Relaxed surfaces of Ni3Sc (Cmcm)

Miller indices refer to the conventional cell with roughly a = 9.5 Å, b = 13.5 Å, c = 4.8 Å. A slab's termination, or an adsorbate's site, needn't be the most stable one. Unless it was free, the lattice is the bulk crystal's, which may come from another functional.

A (110) slab (36 Ni and 12 Sc atoms, net moment 8 μB), relaxed in r2SCAN with the first 16 atoms held:
48
Lattice="4.7615 0 0 0 8.2859 0 0 0 28.9684" pbc="T T F"
Ni 3.571 0.69 11.758
Ni 1.19 4.84 11.782
Sc 3.571 3.328 12.157
Sc 1.19 7.802 12.21
Ni 0 1.422 13.721
Ni 2.381 1.422 13.721
Ni 1.19 3.495 13.706
Ni 0 5.565 13.721
Ni 2.381 5.565 13.721
Ni 3.571 7.636 13.736
Sc 3.571 3.328 15.232
Sc 1.19 7.802 15.285
Ni 1.19 2.154 15.684
Ni 3.571 6.29 15.661
Ni 3.571 0.655 16.081
Sc 1.19 4.914 16.341
Sc 3.571 0.148 7.448
Sc 1.19 5.12 7.519
Ni 3.571 3.57 7.889
Ni 1.19 7.571 7.93
Ni 3.571 6.049 8.543
Sc 1.19 2.062 8.628
Ni 3.571 2.039 9.732
Ni 0.005 4.146 9.828
Ni 2.376 4.146 9.828
Ni 2.389 8.279 9.824
Ni 4.753 8.279 9.824
Ni 1.19 6.227 9.877
Sc 3.571 6.222 11.187
Ni 1.19 2.191 11.37
Ni 1.19 0.807 17.613
Ni 0.01 2.855 17.632
Ni 2.371 2.855 17.632
Ni 3.571 4.907 17.63
Ni 2.388 6.982 17.602
Ni 4.754 6.982 17.602
Sc 3.571 0.782 18.89
Ni 1.19 4.995 19.137
Ni 3.571 3.545 19.526
Ni 1.19 7.672 19.493
Sc 3.571 6.21 20.087
Sc 1.19 2.294 20.163
Ni 2.396 0.107 21.339
Ni 4.746 0.107 21.339
Ni 3.571 2.16 21.404
Ni 0.007 4.266 21.415
Ni 2.374 4.266 21.415
Ni 1.19 6.305 21.371

A (110) slab (36 Ni and 12 Sc atoms, net moment 7.9 μB), relaxed in r2SCAN with the first 22 atoms held:
48
Lattice="4.7615 0 0 0 8.2859 0 0 0 30.2046" pbc="T T F"
Ni 1.19 0.65 12.597
Ni 0 2.721 12.612
Ni 2.381 2.721 12.612
Ni 3.571 4.791 12.627
Ni 0 6.864 12.612
Ni 2.381 6.864 12.612
Sc 3.571 0.484 14.124
Sc 1.19 4.957 14.176
Ni 3.571 3.446 14.552
Ni 1.19 7.596 14.575
Ni 3.571 6.096 14.972
Sc 1.19 2.069 15.232
Ni 0 0 16.503
Ni 2.381 0 16.503
Ni 3.571 2.048 16.49
Ni 0 4.143 16.503
Ni 2.381 4.143 16.503
Ni 1.19 6.238 16.517
Sc 3.571 6.217 17.775
Ni 1.19 2.19 18.035
Ni 3.571 0.69 18.432
Ni 1.19 4.84 18.455
Sc 1.19 7.52 7.705
Ni 3.571 7.517 8.745
Ni 0 1.259 8.812
Ni 2.381 1.259 8.812
Ni 1.19 3.393 8.753
Ni 0.021 5.465 8.76
Ni 2.36 5.465 8.76
Sc 3.571 3.372 9.916
Ni 1.19 7.591 10.357
Ni 3.571 6.13 10.649
Ni 1.19 2.022 10.674
Sc 3.571 0.502 11.06
Sc 1.19 4.932 11.081
Sc 3.571 3.329 18.84
Sc 1.19 7.809 18.869
Ni 3.571 7.604 20.33
Ni 0.007 1.446 20.358
Ni 2.374 1.446 20.358
Ni 1.19 3.485 20.445
Ni 2.395 5.54 20.406
Ni 4.747 5.54 20.406
Sc 3.571 3.487 21.937
Sc 1.19 7.609 22.001
Ni 3.571 0.751 22.296
Ni 1.19 1.886 22.33
Ni 3.571 6.49 22.306

A (010) slab (36 Ni and 12 Sc atoms, net moment 7.8 μB), relaxed in r2SCAN with the first 18 atoms held:
48
Lattice="4.7615 0 0 0 9.496 0 0 0 27.5145" pbc="T T F"
Ni 0 0 11.568
Ni 2.381 0 11.568
Ni 0 4.748 11.568
Ni 2.381 4.748 11.568
Sc 1.19 2.521 12.536
Sc 1.19 6.975 12.536
Ni 3.571 3.563 13.239
Ni 3.571 5.933 13.239
Ni 3.571 1.174 13.274
Ni 3.571 8.322 13.274
Ni 1.19 4.748 14.241
Sc 1.19 0 14.298
Ni 0 2.374 14.964
Ni 2.381 2.374 14.964
Ni 0 7.122 14.964
Ni 2.381 7.122 14.964
Sc 3.571 4.748 15.63
Ni 3.571 0 15.687
Sc 1.19 4.748 7.64
Ni 1.19 0 7.84
Ni 2.406 2.349 8.192
Ni 4.737 2.349 8.192
Ni 2.406 7.147 8.192
Ni 4.737 7.147 8.192
Sc 3.571 0 8.792
Ni 3.571 4.748 8.998
Ni 1.19 1.201 9.89
Ni 1.19 3.566 9.882
Ni 1.19 5.93 9.882
Ni 1.19 8.295 9.89
Sc 3.571 2.505 10.588
Sc 3.571 6.991 10.588
Ni 1.19 3.563 16.643
Ni 1.19 5.933 16.643
Ni 1.19 1.183 16.713
Ni 1.19 8.313 16.713
Sc 3.571 2.224 17.414
Sc 3.571 7.272 17.414
Ni 2.396 4.748 18.283
Ni 4.746 4.748 18.283
Ni 0 0 18.365
Ni 2.381 0 18.365
Sc 1.19 2.409 19.344
Sc 1.19 7.087 19.344
Ni 3.571 3.533 19.882
Ni 3.571 5.964 19.882
Ni 3.571 1.216 19.956
Ni 3.571 8.28 19.956

A (100) slab (54 Ni and 18 Sc atoms, net moment 12 μB), relaxed in r2SCAN with the first 24 atoms held:
72
Lattice="4.7615 0 0 0 13.5812 0 0 0 27.9699" pbc="T T F"
Ni 0 0 12.198
Ni 2.381 0 12.198
Sc 1.19 2.729 12.198
Ni 3.571 4.118 12.198
Ni 0 6.791 12.198
Ni 2.381 6.791 12.198
Ni 1.19 9.463 12.198
Sc 3.571 10.852 12.198
Ni 3.571 1.705 13.372
Ni 1.19 5.12 13.383
Ni 3.571 8.461 13.383
Ni 1.19 11.876 13.372
Sc 3.571 5.823 14.425
Sc 1.19 7.758 14.425
Ni 0 3.395 14.572
Ni 2.381 3.395 14.572
Ni 0 10.186 14.572
Ni 2.381 10.186 14.572
Sc 1.19 0.967 14.719
Sc 3.571 12.614 14.719
Ni 3.571 1.67 15.761
Ni 1.19 5.085 15.772
Ni 3.571 8.496 15.772
Ni 1.19 11.911 15.761
Ni 0 0 7.547
Ni 2.381 0 7.547
Sc 3.571 4.028 7.465
Sc 1.19 9.553 7.465
Ni 0 6.791 7.711
Ni 2.381 6.791 7.711
Ni 1.19 2.431 7.896
Ni 3.571 11.15 7.896
Ni 3.571 1.71 8.546
Ni 1.19 4.965 8.509
Ni 3.571 8.616 8.509
Ni 1.19 11.871 8.546
Sc 1.19 0.89 9.796
Ni 2.39 3.385 9.832
Ni 4.752 3.385 9.832
Ni 0.009 10.196 9.832
Ni 2.371 10.196 9.832
Sc 3.571 12.692 9.796
Sc 3.571 5.809 9.973
Sc 1.19 7.773 9.973
Ni 3.571 1.699 11.011
Ni 1.19 5.118 10.982
Ni 3.571 8.463 10.982
Ni 1.19 11.882 11.011
Ni 1.19 2.63 16.86
Ni 3.571 10.952 16.86
Ni 0 0 16.963
Ni 2.381 0 16.963
Sc 3.571 4.056 16.959
Ni 0 6.791 16.956
Ni 2.381 6.791 16.956
Sc 1.19 9.525 16.959
Ni 3.571 1.696 18.115
Ni 1.19 5.079 18.131
Ni 3.571 8.502 18.131
Ni 1.19 11.885 18.115
Sc 1.19 1.027 19.212
Sc 3.571 12.555 19.212
Ni 2.382 3.409 19.313
Ni 4.76 3.409 19.313
Ni 0.001 10.172 19.313
Ni 2.379 10.172 19.313
Sc 3.571 5.84 19.45
Sc 1.19 7.741 19.45
Ni 3.571 1.5 20.382
Ni 1.19 5.27 20.43
Ni 3.571 8.311 20.43
Ni 1.19 12.081 20.382

A (130) slab (54 Ni and 18 Sc atoms, net moment 11.5 μB), relaxed in r2SCAN with the first 26 atoms held:
72
Lattice="4.7615 0 0 0 15.7799 0 0 0 27.1483" pbc="T T F"
Ni 3.571 6.08 11.525
Ni 1.19 13.992 11.536
Sc 3.571 10.32 12.114
Sc 1.19 2.427 12.449
Ni 0 0 12.534
Ni 2.381 0 12.534
Ni 3.571 3.96 12.536
Ni 0 7.89 12.534
Ni 2.381 7.89 12.534
Ni 1.19 11.82 12.533
Sc 3.571 13.353 12.62
Sc 1.19 5.46 12.955
Ni 3.571 1.788 13.532
Ni 1.19 9.7 13.543
Ni 3.571 6.058 14.209
Sc 1.19 14.186 14.366
Ni 0 3.604 14.578
Ni 2.381 3.604 14.578
Ni 1.19 7.559 14.603
Ni 0 11.494 14.578
Ni 2.381 11.494 14.578
Ni 3.571 15.429 14.552
Sc 3.571 8.802 14.789
Ni 1.19 1.15 14.946
Ni 1.19 5.42 15.623
Ni 3.571 13.288 15.612
Ni 1.19 6.769 7.615
Sc 3.571 3.062 8.079
Sc 1.19 10.896 8.366
Ni 1.19 4.677 8.471
Ni 0.016 8.576 8.508
Ni 2.364 8.576 8.508
Ni 3.571 12.705 8.542
Ni 2.429 0.639 8.564
Ni 4.714 0.639 8.564
Sc 3.571 6.132 8.629
Sc 1.19 14.085 8.888
Ni 1.19 2.485 9.355
Ni 3.571 10.426 9.368
Ni 3.571 14.6 10.179
Sc 1.19 7.027 10.296
Ni 1.19 0.367 10.539
Ni 2.391 4.253 10.453
Ni 4.751 4.253 10.453
Ni 3.571 8.269 10.481
Ni 0.009 12.176 10.477
Ni 2.372 12.176 10.477
Sc 3.571 1.587 10.712
Ni 1.19 9.796 10.847
Sc 3.571 1.73 16.225
Sc 1.19 9.743 16.408
Ni 1.19 3.199 16.591
Ni 3.571 11.15 16.597
Ni 2.385 15.092 16.648
Ni 4.758 15.092 16.648
Sc 3.571 4.798 16.714
Ni 0.004 7.237 16.662
Ni 2.376 7.237 16.662
Sc 1.19 12.657 17.04
Ni 1.19 1.038 17.715
Ni 3.571 9.035 17.747
Ni 3.571 13.267 18.062
Ni 2.413 2.865 18.535
Ni 4.729 2.865 18.535
Sc 1.19 5.55 18.545
Ni 1.19 8.449 18.463
Ni 0.016 10.909 18.59
Ni 2.364 10.909 18.59
Ni 3.571 6.883 18.67
Ni 1.19 14.555 18.658
Sc 3.571 0.147 18.892
Ni 3.571 4.695 19.376

A (001) slab (54 Ni and 18 Sc atoms, net moment 11 μB), relaxed in r2SCAN with the first 24 atoms held:
72
Lattice="8.2859 0 0 -2.8444 7.7824 0 0 0 27.9943" pbc="T T F"
Ni 2.048 0.014 12.212
Ni 6.096 1.531 12.212
Ni 3.446 1.952 12.212
Sc 0.484 2.38 12.212
Ni 4.791 3.876 12.212
Sc 0.484 5.455 12.212
Ni 6.132 5.854 12.212
Sc 3.372 6.511 12.212
Ni 0 0 13.402
Ni 4.143 0 13.402
Ni -1.422 3.891 13.402
Ni 2.721 3.891 13.402
Sc 2.069 1.271 14.592
Ni -0.69 1.928 14.592
Sc 4.957 2.327 14.592
Ni 0.65 3.906 14.592
Sc 4.958 5.402 14.592
Ni 1.996 5.831 14.592
Ni -0.655 6.251 14.592
Ni 3.394 7.769 14.592
Ni 0 0 15.783
Ni 4.143 0 15.783
Ni -1.422 3.891 15.783
Ni 2.721 3.891 15.783
Sc 0.45 2.303 7.469
Sc 3.433 6.569 7.469
Ni 2.02 0.069 7.596
Ni 3.454 1.95 7.607
Ni 4.796 3.869 7.607
Ni 6.07 5.862 7.596
Sc 0.392 5.52 7.785
Ni 5.993 1.603 7.901
Ni 8.183 0.072 8.505
Ni 2.651 3.94 8.519
Ni -1.399 3.851 8.555
Ni 1.345 7.774 8.555
Sc 2.053 1.27 9.83
Ni -0.691 1.937 9.829
Ni 0.652 3.882 9.823
Sc 4.953 5.418 9.83
Ni 2.02 5.837 9.823
Ni 3.385 7.766 9.829
Sc 4.896 2.37 9.952
Ni -0.691 6.277 9.989
Ni -1.415 3.899 11.009
Ni 2.716 3.894 11.002
Ni -2.833 7.775 10.989
Ni 1.294 7.773 11.009
Ni 6.086 1.538 16.939
Sc 0.501 5.443 16.936
Ni 2.04 0.024 17.009
Ni 3.447 1.944 16.973
Sc 0.473 2.375 16.988
Ni 4.798 3.878 16.973
Ni 6.12 5.858 17.009
Sc 3.374 6.522 16.988
Ni 2.72 3.892 18.115
Ni 4.159 0.003 18.159
Ni 8.258 0.02 18.189
Ni 6.866 3.875 18.159
Ni -0.684 6.272 19.195
Sc 4.986 2.308 19.335
Ni 0.661 3.914 19.294
Ni 1.992 5.817 19.294
Sc 2.031 1.354 19.421
Ni -0.683 1.939 19.434
Sc 4.866 5.41 19.421
Ni 3.386 7.758 19.434
Ni 2.929 3.746 20.361
Ni -1.436 4.129 20.42
Ni 1.07 7.713 20.42
Ni -2.633 7.634 20.451

A (111) slab (54 Ni and 18 Sc atoms, net moment 11.9 μB), relaxed in r2SCAN with the first 26 atoms held:
72
Lattice="8.2859 0 0 2.8444 9.1235 0 0 0 27.0856" pbc="T T F"
Ni 7.636 1.468 11.512
Ni 9.082 6.029 11.512
Sc 4.914 4.933 12.183
Sc 3.328 0.121 12.336
Ni 1.422 2.077 12.535
Ni 5.565 2.077 12.535
Ni 2.154 4.372 12.526
Ni 2.844 6.638 12.535
Ni 6.987 6.638 12.535
Ni 3.534 8.904 12.544
Sc 7.802 4.032 12.734
Sc 9.061 8.344 12.887
Ni 3.495 2.685 13.558
Ni 4.892 7.248 13.557
Sc 7.802 1.409 14.339
Ni 8.94 5.954 14.349
Ni 4.84 1.044 14.563
Ni 1.422 3.319 14.566
Ni 5.565 3.319 14.566
Ni 6.29 5.595 14.569
Ni 2.844 7.881 14.566
Ni 6.987 7.881 14.566
Ni 2.19 0.685 14.782
Sc 3.328 5.23 14.792
Ni 7.636 3.953 15.573
Ni 9.082 8.514 15.574
Ni 10.45 8.104 7.689
Sc 4.799 2.262 8.142
Sc 6.109 6.928 8.386
Ni 7.082 4.073 8.549
Ni 3.52 6.434 8.53
Ni 4.233 8.725 8.544
Ni 8.491 8.734 8.545
Ni 2.145 1.931 8.562
Ni 2.82 4.084 8.553
Sc 7.831 1.609 8.738
Sc 9.117 5.765 8.824
Ni 3.506 0.247 9.445
Ni 4.929 4.705 9.362
Ni 8.946 3.459 10.311
Sc 10.634 8.048 10.286
Ni 1.433 0.834 10.523
Ni 5.55 0.856 10.509
Ni 6.264 3.105 10.499
Ni 2.886 5.39 10.506
Ni 6.973 5.407 10.472
Ni 7.669 7.681 10.487
Sc 3.322 2.759 10.751
Ni 5.055 7.263 10.762
Sc 3.359 2.581 16.346
Sc 4.909 7.427 16.273
Ni 0.011 0.013 16.637
Ni 4.128 0.014 16.565
Ni 8.994 2.277 16.632
Ni 5.535 4.556 16.587
Ni 9.706 4.58 16.6
Ni 2.172 6.881 16.641
Sc 7.791 6.485 16.769
Sc 6.242 1.777 16.904
Ni 3.458 5.167 17.713
Ni 2.063 0.591 17.75
Ni 8.963 8.548 18.137
Ni 2.136 3.158 18.469
Sc 7.698 3.902 18.543
Ni 5.592 5.881 18.473
Ni 6.45 8.005 18.523
Ni 4.161 1.247 18.562
Ni 4.896 3.504 18.591
Ni 9.559 5.823 18.588
Ni 8.321 1.326 18.652
Sc 3.244 7.775 18.844
Ni 6.25 1.733 19.43

A (201) slab (72 Ni and 24 Sc atoms, net moment 15.9 μB), relaxed in r2SCAN with the first 28 atoms held:
96
Lattice="9.5566 0 0 -0.0938 9.5561 0 0 0 28.3485" pbc="T T F"
Sc 1.107 9.394 12.389
Ni 5.879 0.083 12.493
Sc 1.013 4.902 12.493
Sc 6.078 4.763 12.597
Ni 2.359 2.382 13.334
Ni 4.747 2.37 13.325
Ni 7.137 2.382 13.334
Ni 9.527 2.394 13.343
Ni 4.722 7.142 13.335
Ni 2.312 7.16 13.334
Ni 7.09 7.16 13.334
Ni 9.459 7.178 13.332
Sc 8.196 0.001 14.07
Ni 8.396 4.681 14.174
Sc 3.611 9.419 14.174
Sc 3.517 4.927 14.278
Ni 1.173 1.184 15.015
Ni 5.951 1.184 15.015
Ni 1.137 3.572 15.006
Ni 5.909 3.594 15.016
Ni 1.126 5.962 15.015
Ni 5.904 5.962 15.015
Ni 5.899 8.331 15.013
Ni 1.114 8.352 15.024
Sc 8.291 6.998 15.752
Sc 8.197 2.506 15.855
Ni 3.412 7.244 15.855
Sc 3.706 2.367 15.959
Sc 8.346 0.485 7.702
Sc 8.293 4.32 7.67
Ni 1.09 1.272 8.345
Ni 1.052 3.546 8.345
Ni 0.976 8.351 8.317
Ni 6.063 1.253 8.384
Ni 6.006 3.536 8.424
Ni 1.004 5.999 8.351
Ni 6.041 6.014 8.416
Ni 6.01 8.316 8.375
Sc 3.558 2.408 8.866
Sc 3.337 7.164 9.082
Ni 8.317 2.465 9.349
Sc 8.433 7.16 9.273
Ni 2.378 0.022 9.873
Ni 2.319 4.764 9.922
Ni 4.727 4.789 9.947
Ni 4.672 9.554 9.902
Ni 7.111 4.764 10.045
Ni 9.5 4.773 10.013
Ni 7.09 9.546 10.02
Ni -0.087 9.555 9.993
Sc 1.081 2.387 10.733
Sc 6.02 2.253 10.827
Ni 1.24 7.124 10.832
Sc 5.853 7.32 10.902
Ni 3.568 1.193 11.598
Ni 3.54 3.579 11.617
Ni 3.486 5.965 11.616
Ni 3.476 8.358 11.597
Ni 8.372 1.172 11.674
Ni 8.329 3.587 11.703
Ni 8.291 5.992 11.677
Ni 8.273 8.362 11.671
Ni 9.447 4.756 16.622
Ni 7.172 0.024 16.724
Ni 4.688 4.752 16.735
Ni 7.035 4.754 16.704
Ni 2.289 9.546 16.685
Ni 4.686 9.54 16.693
Ni -0.089 9.551 16.708
Ni 2.323 4.726 16.751
Ni 5.978 2.292 17.501
Sc 1.242 7.087 17.541
Sc 5.722 7.148 17.451
Sc 1.188 2.458 17.66
Ni 8.294 3.574 18.338
Ni 8.247 5.962 18.301
Ni 3.477 8.324 18.307
Ni 3.574 1.17 18.356
Ni 8.405 1.218 18.401
Ni 8.287 8.325 18.354
Ni 3.567 3.518 18.466
Ni 3.515 5.901 18.469
Ni 0.811 4.844 18.906
Sc 6.042 0.11 19.237
Sc 5.941 4.588 19.184
Sc 0.835 9.517 19.524
Ni -0.037 6.985 19.906
Ni 6.985 7.136 19.864
Ni 7.122 2.374 19.966
Ni 0.098 2.62 19.965
Ni 2.27 7.274 20.033
Ni 4.685 7.276 20.02
Ni 2.375 2.121 20.108
Ni 4.765 2.24 20.069
Ni 3.437 9.456 20.364
Sc 2.613 4.688 20.536

A (021) slab (54 Ni and 18 Sc atoms, net moment 10.3 μB), relaxed in r2SCAN with the first 32 atoms held:
72
Lattice="9.496 0 0 -4.748 8.2936 0 0 0 26.5631" pbc="T T F"
Ni 0 4.238 11.349
Sc 4.748 4.285 11.316
Sc -2.521 8.185 11.489
Sc 2.521 8.185 11.489
Ni 0 1.367 11.908
Ni 4.748 1.367 11.908
Ni -2.374 5.514 11.908
Ni 2.374 5.514 11.908
Sc 2.227 2.842 12.327
Sc 7.269 2.842 12.327
Sc 0 6.743 12.5
Ni 4.748 6.789 12.468
Ni 1.185 0.683 13.842
Ni 8.311 0.683 13.842
Ni 3.574 0.654 13.862
Ni 5.922 0.654 13.862
Ni 0 2.734 13.857
Ni 4.748 2.734 13.857
Ni -1.185 4.785 13.873
Ni 1.185 4.785 13.873
Ni 3.574 4.814 13.853
Ni 5.922 4.814 13.853
Ni -2.374 6.881 13.857
Ni 2.374 6.881 13.857
Ni 0 6.972 15.247
Sc 4.748 7.019 15.214
Sc 2.227 2.625 15.387
Sc 7.269 2.625 15.387
Ni 0 4.101 15.807
Ni 4.748 4.101 15.807
Ni -2.374 8.247 15.807
Ni 2.374 8.247 15.807
Sc -2.85 5.352 7.647
Sc 2.85 5.352 7.647
Ni 0 1.324 7.995
Ni 2.327 2.835 8.024
Ni 7.169 2.835 8.024
Ni 0 6.686 8.004
Ni 4.748 7.118 7.956
Sc 2.441 0.122 8.43
Sc 7.055 0.122 8.43
Sc 0 4.041 8.626
Ni 4.748 3.87 8.78
Ni -1.196 6.19 9.937
Ni 1.196 6.19 9.937
Ni -3.567 6.253 9.887
Ni 3.567 6.253 9.887
Ni 3.571 2.022 9.953
Ni 5.925 2.022 9.953
Ni 1.203 2.052 9.98
Ni 8.293 2.052 9.98
Ni 2.411 4.123 9.969
Ni 7.085 4.123 9.969
Ni 0 8.231 9.97
Ni 4.748 8.292 9.977
Ni 0 1.287 16.223
Sc -2.26 5.552 16.386
Sc 2.26 5.552 16.386
Sc 4.748 1.22 16.451
Ni 4.748 5.522 17.628
Ni 2.355 1.344 17.705
Ni 7.141 1.344 17.705
Ni -1.186 3.393 17.703
Ni 1.186 3.393 17.703
Ni 3.538 3.404 17.665
Ni 5.958 3.404 17.665
Ni 0 5.487 17.703
Ni -1.184 7.546 17.707
Ni 1.184 7.546 17.707
Ni -3.586 7.57 17.661
Ni 3.586 7.57 17.661
Sc 0 1.328 18.771

A (041) slab (72 Ni and 24 Sc atoms, net moment 16.1 μB), relaxed in r2SCAN with the first 36 atoms held:
96
Lattice="9.496 0 0 -4.748 11.6962 0 0 0 25.3697" pbc="T T F"
Ni -1.185 5.816 11.024
Ni 1.185 5.816 11.024
Ni 3.574 5.836 10.996
Ni 5.922 5.836 10.996
Sc 4.748 8.369 11.545
Ni 0 8.336 11.591
Ni 0 3.877 11.693
Ni 4.748 3.877 11.693
Ni -2.374 9.725 11.693
Ni 2.374 9.725 11.693
Sc 0 11.081 11.842
Ni 4.748 11.114 11.796
Ni 1.185 1.938 12.362
Ni 3.574 1.917 12.391
Ni 5.922 1.917 12.391
Ni 8.311 1.938 12.362
Sc -2.227 7.346 12.979
Sc 2.227 7.346 12.979
Ni 0 5.815 13.076
Ni 4.748 5.815 13.076
Ni -2.374 11.663 13.076
Ni 2.374 11.663 13.076
Sc 2.227 4.284 13.172
Sc 7.269 4.284 13.172
Ni -3.574 9.713 13.76
Ni -1.185 9.693 13.789
Ni 1.185 9.693 13.789
Ni 3.574 9.713 13.76
Sc 0 0.55 14.309
Ni 4.748 0.517 14.355
Ni 2.374 1.906 14.458
Ni 7.122 1.906 14.458
Ni 0 7.754 14.458
Ni 4.748 7.754 14.458
Ni 0 3.295 14.56
Sc 4.748 3.262 14.606
Ni 0 9.509 7.615
Ni 4.748 9.598 7.583
Sc -2.355 11.264 7.551
Sc 2.355 11.264 7.551
Sc -2.741 8.046 7.685
Sc 2.741 8.046 7.685
Ni 2.254 3.918 7.763
Ni 7.242 3.918 7.763
Ni 1.203 1.938 8.329
Ni 8.293 1.938 8.329
Ni 3.548 1.993 8.307
Ni 5.948 1.993 8.307
Sc 4.748 4.626 8.558
Ni 0 11.686 8.85
Ni 4.748 11.659 8.812
Ni 2.394 5.875 8.912
Ni 7.102 5.875 8.912
Ni 0 4.289 9.138
Sc 0 7.168 9.087
Ni 4.748 7.267 9.19
Ni -1.187 9.747 9.598
Ni 1.187 9.747 9.598
Ni -3.547 9.755 9.569
Ni 3.547 9.755 9.569
Sc 2.326 3.474 10.241
Sc 7.17 3.474 10.241
Ni 0 1.908 10.322
Ni 4.748 1.902 10.318
Ni -2.36 7.793 10.314
Ni 2.36 7.793 10.314
Sc 2.204 0.41 10.415
Sc 7.292 0.41 10.415
Ni -1.179 5.797 15.144
Ni 1.179 5.797 15.144
Ni 3.557 5.808 15.14
Ni 5.939 5.808 15.14
Ni 0 9.7 15.818
Ni 4.748 9.677 15.796
Ni 2.412 3.867 15.938
Ni 7.084 3.867 15.938
Sc -2.321 8.184 15.851
Sc 2.321 8.184 15.851
Sc -2.236 11.249 15.929
Sc 2.236 11.249 15.929
Ni 1.158 1.882 16.432
Ni 8.338 1.882 16.432
Ni 3.589 1.876 16.528
Ni 5.908 1.876 16.528
Ni 4.748 4.493 16.824
Ni 0 7.276 16.903
Sc 0 4.356 17.001
Ni 4.748 11.603 17.07
Ni -2.401 5.948 17.194
Ni 2.401 5.948 17.194
Ni 0 11.536 17.226
Sc 4.748 7.152 17.367
Ni -1.194 9.35 17.781
Ni 1.194 9.35 17.781
Ni -3.534 9.587 17.761
Ni 3.534 9.587 17.761

A (131) slab (72 Ni and 24 Sc atoms, net moment 15.7 μB), relaxed in r2SCAN with the first 30 atoms held:
96
Lattice="9.5566 0 0 -2.3455 10.3608 0 0 0 27.2858" pbc="T T F"
Sc 8.544 3.575 11.784
Sc 3.479 3.645 11.942
Ni 6.03 9.538 12.122
Ni 1.258 9.553 12.104
Sc 6.04 5.319 12.167
Ni 1.161 5.162 12.383
Ni 1.233 2.455 12.878
Ni 6.011 2.455 12.878
Ni 0.06 7.635 12.878
Ni 2.47 7.638 12.86
Ni 4.839 7.635 12.878
Ni 7.207 7.633 12.896
Ni -1.04 10.109 13.373
Ni 3.647 5.733 13.634
Sc 3.638 9.952 13.588
Ni -1.137 5.717 13.652
Sc 8.544 1.265 13.814
Sc 3.479 1.335 13.972
Ni 0.029 3.829 14.419
Ni 2.419 3.818 14.428
Ni 4.809 3.806 14.438
Ni 7.198 3.818 14.428
Ni 1.247 8.998 14.428
Ni 6.025 8.998 14.428
Sc 1.36 6.301 14.885
Sc 5.851 6.37 15.043
Ni 1.191 1.903 15.223
Ni 5.976 1.918 15.205
Sc -1.145 8.044 15.268
Ni 3.533 7.887 15.484
Ni 3.623 0.409 7.624
Sc 1.276 6.265 7.763
Sc 6.042 6.341 8.028
Ni 1.079 3.373 8.265
Ni 6.201 3.364 8.33
Ni 2.468 8.77 8.324
Ni 4.863 8.673 8.38
Ni 7.257 8.687 8.425
Ni 0.082 8.771 8.362
Sc 1.022 0.854 8.694
Sc 6.232 0.851 8.655
Sc 3.632 2.626 8.972
Ni 3.59 6.832 8.991
Ni -1.066 6.862 9.049
Ni 8.379 2.466 9.475
Ni 0.055 4.886 9.688
Ni 2.414 4.894 9.685
Ni 4.826 4.88 9.731
Ni 6.05 10.159 9.735
Ni 7.256 4.888 9.763
Ni 1.298 10.129 9.813
Ni 6.11 7.342 10.41
Ni 1.257 2.994 10.515
Sc 1.267 7.23 10.542
Ni 6.024 3.003 10.578
Sc 3.826 8.917 10.722
Sc -1.244 8.992 10.871
Ni 0.05 1.092 11.316
Ni 2.43 1.101 11.327
Ni 4.82 1.107 11.339
Ni 7.203 1.104 11.321
Ni 3.647 6.236 11.294
Ni -1.118 6.252 11.326
Ni 2.391 0.008 16.011
Ni 7.202 0.014 15.998
Ni -1.163 5.195 15.975
Ni 3.583 5.201 16.002
Ni -2.321 10.354 15.979
Ni 2.458 10.356 16.012
Ni 3.628 2.403 16.391
Sc 8.348 2.405 16.619
Ni 1.239 8.45 16.715
Ni 6.043 8.482 16.779
Sc 1.395 3.956 16.904
Sc 5.778 3.979 16.943
Ni 1.2 1.357 17.517
Ni 4.792 6.546 17.524
Ni 7.183 6.516 17.492
Ni 0.028 6.557 17.511
Ni 2.387 6.579 17.549
Ni 5.98 1.321 17.619
Sc 3.76 8.943 18.013
Ni 8.454 0.377 18.231
Sc -1.282 8.937 18.235
Ni 8.389 4.649 18.302
Sc 3.554 0.516 18.406
Ni 3.538 4.698 18.405
Ni -0.034 2.703 18.978
Ni 2.35 2.786 19.048
Ni 7.153 2.793 18.974
Ni 4.767 2.851 18.994
Ni 1.194 8.159 18.971
Ni 6.021 5.114 19.051
Ni 6.01 7.857 19.055
Sc 1.161 5.314 19.512
Ni 1.098 0.731 19.686
